Relaxed surfaces of AgBiSe2 (Fd-3m)

Miller indices refer to the conventional cell with roughly a = 11.6 Å. A slab's termination, or an adsorbate's site, needn't be the most stable one. Unless it was free, the lattice is the bulk crystal's, which may come from another functional.

A (100) slab (8 Ag, 8 Bi and 16 Se atoms), relaxed in r2SCAN+rVV10 with the first 16 atoms held:
32
Lattice="8.2069 0 0 0 8.2069 0 0 0 23.26" pbc="T T F"
Se 2.052 2.119 10.132
Se 2.052 6.088 10.132
Bi 0 0 10.179
Bi 4.103 0 10.179
Se 6.155 2.119 10.227
Ag 0 4.103 10.179
Ag 4.103 4.103 10.179
Se 6.155 6.088 10.227
Se 4.171 4.103 13.033
Se 8.14 4.103 13.033
Se 4.171 0 13.128
Se 8.14 0 13.128
Bi 2.052 2.052 13.081
Ag 6.155 2.052 13.081
Bi 2.052 6.155 13.081
Ag 6.155 6.155 13.081
Se 0.082 0 7.292
Se 4.022 0 7.292
Ag 2.052 2.05 7.384
Bi 6.155 2.13 7.407
Se 0.053 4.103 7.395
Se 4.05 4.103 7.395
Bi 6.155 6.077 7.407
Ag 2.052 6.157 7.384
Ag 0.002 0 15.876
Ag 4.102 0 15.876
Se 6.155 1.999 15.865
Bi 4.181 4.103 15.853
Bi 8.129 4.103 15.853
Se 6.155 6.208 15.865
Se 2.052 1.97 15.968
Se 2.052 6.237 15.968

A (100) slab (8 Ag, 8 Bi and 16 Se atoms), relaxed in r2SCAN+rVV10:
32
Lattice="8.2069 0 0 0 8.2069 0 0 0 26.0663" pbc="T T F"
Se 0.112 0.556 6.745
Se 3.991 0.556 6.745
Bi 2.052 2.187 7.429
Ag 6.155 1.069 8.016
Ag 0.226 7.546 8.992
Ag 3.878 7.546 8.992
Se 6.155 6.284 9.904
Bi 4.106 4.081 10.148
Bi 8.204 4.081 10.148
Se 2.052 2.004 10.248
Se 2.052 6.257 10.329
Se 6.155 2.098 10.396
Bi 6.155 6.409 12.74
Se 0.065 4.315 12.862
Se 4.039 4.315 12.862
Ag 2.052 6.384 12.988
Ag 2.052 2.281 13.079
Se 0.065 0.212 13.204
Se 4.039 0.212 13.204
Bi 6.155 2.306 13.327
Se 2.052 2.153 15.737
Se 6.155 6.202 15.671
Se 2.052 6.108 15.818
Bi 4.106 8.185 15.918
Bi 8.204 8.185 15.918
Se 6.155 2.18 16.163
Ag 0.226 3.443 17.075
Ag 3.878 3.443 17.075
Ag 6.155 5.173 18.05
Bi 2.052 6.291 18.637
Se 0.112 4.66 19.321
Se 3.991 4.66 19.321

A (210) slab (16 Ag, 16 Bi and 32 Se atoms), relaxed in r2SCAN+rVV10 with the first 24 atoms held:
64
Lattice="11.6063 0 0 -5.8032 12.9763 0 0 0 24.9262" pbc="T T F"
Ag 2.902 0 11.144
Bi 8.705 0 11.144
Ag 0 6.488 11.144
Bi 5.803 6.488 11.144
Se 2.854 6.552 11.123
Se -0.048 12.955 11.08
Se 0.048 0.021 11.208
Se -2.854 6.424 11.165
Ag 0 2.595 12.442
Bi 5.803 2.595 12.442
Se 8.752 2.659 12.421
Bi -2.902 9.083 12.442
Se 0.048 9.062 12.378
Ag 2.902 9.083 12.442
Se 2.854 2.531 12.463
Se 5.756 9.105 12.506
Se -0.048 5.169 13.676
Bi 2.902 5.191 13.739
Ag 8.705 5.191 13.739
Se -2.949 11.743 13.718
Bi 0 11.679 13.739
Ag 5.803 11.679 13.739
Se 5.851 5.212 13.803
Se 2.949 11.615 13.761
Se 8.762 5.543 6.712
Bi 0.221 5.3 7.315
Se 2.949 5.418 7.347
Ag 6.48 5.202 7.743
Ag 8.723 3.288 7.924
Se 8.805 0.774 8.3
Se 5.801 7.808 8.524
Se 0.075 7.632 8.648
Bi -2.823 7.661 8.637
Ag 2.976 7.802 8.637
Bi 0.205 1.183 8.694
Se 2.948 1.279 8.658
Ag 6.551 1.647 9.061
Se -0.22 3.759 9.644
Bi 2.852 3.853 9.712
Se 5.637 3.933 9.776
Se 2.848 10.258 9.888
Se -2.792 10.416 9.934
Bi 5.68 10.224 9.977
Ag 0.006 10.348 10.006
Se 0.063 1.255 14.872
Ag 2.855 1.388 14.919
Bi 8.854 1.42 14.903
Se 5.66 1.4 15.032
Se 3.105 7.689 15.274
Bi 0.104 7.935 15.284
Se -2.828 8.097 15.265
Ag 7.31 6.16 16.08
Ag 2.902 10.284 16.096
Bi -0.095 4.014 16.219
Bi -3.226 10.603 16.244
Se 8.711 3.86 16.279
Se 2.936 3.826 16.409
Ag 5.728 3.802 16.372
Se 0.228 10.478 16.383
Se 5.691 10.648 16.369
Ag 5.656 8.236 17.031
Bi 2.981 6.273 17.632
Se -0.061 6.433 17.604
Se 5.725 5.95 18.147

A (110) slab (12 Ag, 12 Bi and 24 Se atoms), relaxed in r2SCAN+rVV10:
48
Lattice="8.2069 0 0 0 11.6063 0 0 0 26.9051" pbc="T T F"
Se 2.052 0.271 7.229
Ag 2.052 2.924 7.536
Bi 2.052 8.319 7.465
Se 2.052 5.614 7.697
Bi 0.095 0.144 9.252
Bi 4.009 0.144 9.252
Se 0.025 8.607 9.252
Se 4.079 8.607 9.252
Se 4.129 2.898 9.381
Se 8.181 2.898 9.381
Ag 0.014 5.717 9.426
Ag 4.09 5.717 9.426
Se 6.155 5.889 11.111
Se 2.052 0.081 11.274
Ag 2.052 3.006 11.262
Bi 6.155 2.845 11.36
Bi 2.052 8.695 11.383
Ag 6.155 8.686 11.423
Se 6.155 11.517 11.432
Se 2.052 5.817 11.517
Ag 4.208 0.089 13.453
Ag 8.102 0.089 13.453
Se 0.145 2.907 13.453
Se 3.958 2.907 13.453
Bi 4.129 5.79 13.453
Bi 8.181 5.79 13.453
Se 4.147 8.872 13.453
Se 8.163 8.872 13.453
Se 2.052 5.817 15.388
Bi 6.155 2.845 15.545
Bi 2.052 8.695 15.522
Ag 6.155 8.686 15.482
Se 6.155 11.517 15.473
Se 2.052 0.081 15.631
Ag 2.052 3.006 15.643
Se 6.155 5.889 15.794
Se 4.129 2.898 17.524
Se 8.181 2.898 17.524
Ag 0.014 5.717 17.479
Ag 4.09 5.717 17.479
Bi 0.095 0.144 17.654
Bi 4.009 0.144 17.654
Se 0.025 8.607 17.653
Se 4.079 8.607 17.653
Se 2.052 5.614 19.209
Ag 2.052 2.924 19.37
Bi 2.052 8.319 19.44
Se 2.052 0.271 19.676

A (311) slab (12 Ag, 12 Bi and 24 Se atoms), relaxed in r2SCAN+rVV10 with the first 16 atoms held:
48
Lattice="8.2069 0 0 -4.1035 13.6096 0 0 0 24.1553" pbc="T T F"
Ag 2.052 0.619 10.729
Bi 6.155 0.619 10.729
Ag 0 7.423 10.729
Ag 4.103 7.423 10.729
Se -2.052 9.239 11.532
Se 0.067 2.454 11.647
Se 4.036 2.454 11.647
Se 2.052 9.198 11.619
Ag 2.052 4.33 12.479
Bi 6.155 4.33 12.479
Bi 0 11.135 12.479
Bi 4.103 11.135 12.479
Se 0.067 6.207 13.311
Se 4.036 6.207 13.311
Se -2.052 13.072 13.34
Se 2.052 13.032 13.426
Se 6.155 2.636 7.201
Bi 2.052 6.871 7.292
Se 0.143 8.703 7.478
Se 3.961 8.703 7.478
Ag 4.675 0.677 7.877
Ag 7.635 0.677 7.877
Se 2.052 1.804 8.175
Ag -2.052 7.995 8.66
Bi 2.052 10.37 9.043
Bi 0.044 3.657 9.088
Bi 4.059 3.657 9.088
Ag -2.052 10.733 9.387
Se 0.01 12.365 9.44
Se 4.093 12.365 9.44
Se 6.155 5.637 9.746
Se 2.052 5.766 9.872
Bi -2.052 8.196 14.427
Ag 2.052 8.178 14.461
Ag 0.043 1.308 14.618
Ag 4.06 1.308 14.618
Se 2.052 3.137 14.826
Se 6.155 3.011 14.855
Se 0.088 9.995 14.92
Se 4.016 9.995 14.92
Bi 0.093 5.064 15.867
Bi 4.01 5.064 15.867
Bi -2.052 12.262 16.187
Ag 2.052 13.099 16.239
Se 2.052 6.767 16.744
Se -2.052 6.875 16.788
Se 0.184 0.266 17.065
Se 3.919 0.266 17.065

A (111) slab (16 Ag, 16 Bi and 32 Se atoms), relaxed in r2SCAN+rVV10 with the first 24 atoms held:
64
Lattice="8.2069 0 0 0 14.2148 0 0 0 27.8618" pbc="T T F"
Se 2.052 3.631 12.283
Se 6.155 3.554 12.338
Se 0.067 7.069 12.283
Se 4.036 7.069 12.283
Se 2.052 10.661 12.338
Se 6.155 10.739 12.283
Se 4.171 14.176 12.283
Se 8.14 14.176 12.283
Bi 2.052 1.185 13.931
Ag 6.155 1.185 13.931
Ag 0 4.738 13.931
Ag 4.103 4.738 13.931
Ag 2.052 8.292 13.931
Bi 6.155 8.292 13.931
Ag 0 11.846 13.931
Ag 4.103 11.846 13.931
Se 2.052 5.923 15.524
Se 6.155 13.03 15.524
Se 4.171 2.408 15.579
Se 8.14 2.408 15.579
Se 6.155 5.845 15.579
Se 0.067 9.515 15.579
Se 4.036 9.515 15.579
Se 2.052 12.952 15.579
Bi 2.052 10.286 7.204
Ag 0.508 0.106 8.207
Ag 3.595 0.106 8.207
Se 2.052 2.093 8.295
Ag 6.155 10.783 8.281
Se 0.215 11.797 8.435
Se 3.888 11.797 8.435
Se 4.164 4.784 8.862
Se 8.147 4.784 8.862
Se 2.052 8.169 8.859
Se 6.155 8.215 8.854
Se 6.155 0.798 8.952
Ag 2.052 5.668 10.282
Bi 4.128 2.524 10.384
Bi 8.183 2.524 10.384
Bi 6.155 5.773 10.434
Bi 4.143 9.264 10.617
Bi 8.167 9.264 10.617
Ag 6.155 12.905 10.573
Bi 2.052 13.005 10.875
Bi 0.032 0.092 17.114
Bi 4.071 0.092 17.114
Bi 6.155 10.545 17.326
Ag 2.052 10.744 17.279
Bi 2.052 3.867 17.413
Bi 0.066 7.255 17.416
Bi 4.037 7.255 17.416
Ag 6.155 4.574 18.017
Se 2.052 8.59 18.857
Se 6.155 8.305 18.973
Se 2.052 1.227 19.08
Se 0.253 5.005 19.25
Se 3.851 5.005 19.25
Se 6.155 0.661 19.287
Ag 4.554 2.603 19.409
Ag 7.756 2.603 19.409
Se 4.189 11.416 19.429
Se 8.121 11.416 19.429
Ag 2.052 12.867 19.372
Bi 6.155 12.602 20.766
